Relaxed surfaces of Tl4Sc2C3Zr2 (R-3m)

Miller indices refer to the conventional cell with roughly a = 3.4 Å, c = 127.7 Å. A slab's termination, or an adsorbate's site, needn't be the most stable one. Unless it was free, the lattice is the bulk crystal's, which may come from another functional.

A (0001) slab (6 C, 4 Sc, 8 Tl and 4 Zr atoms), relaxed in r2SCAN:
22
Lattice="3.3792 0 0 -1.6896 2.9265 0 0 0 54.5349" pbc="T T F"
Tl 0 0 7.596
Tl 0 1.951 10.472
Tl 0 0 13.144
Sc 0 1.951 15.697
C 1.69 0.975 16.805
Zr 0 0 18.243
C 0 1.951 19.569
Zr 1.69 0.975 20.896
C 0 0 22.334
Sc 0 1.951 23.439
Tl 1.69 0.975 26
Tl 0 1.951 28.535
Sc 1.69 0.975 31.096
C 0 0 32.201
Zr 0 1.951 33.639
C 1.69 0.975 34.966
Zr 0 0 36.292
C 0 1.951 37.73
Sc 1.69 0.975 38.837
Tl 0 0 41.391
Tl 1.69 0.975 44.063
Tl 0 0 46.939
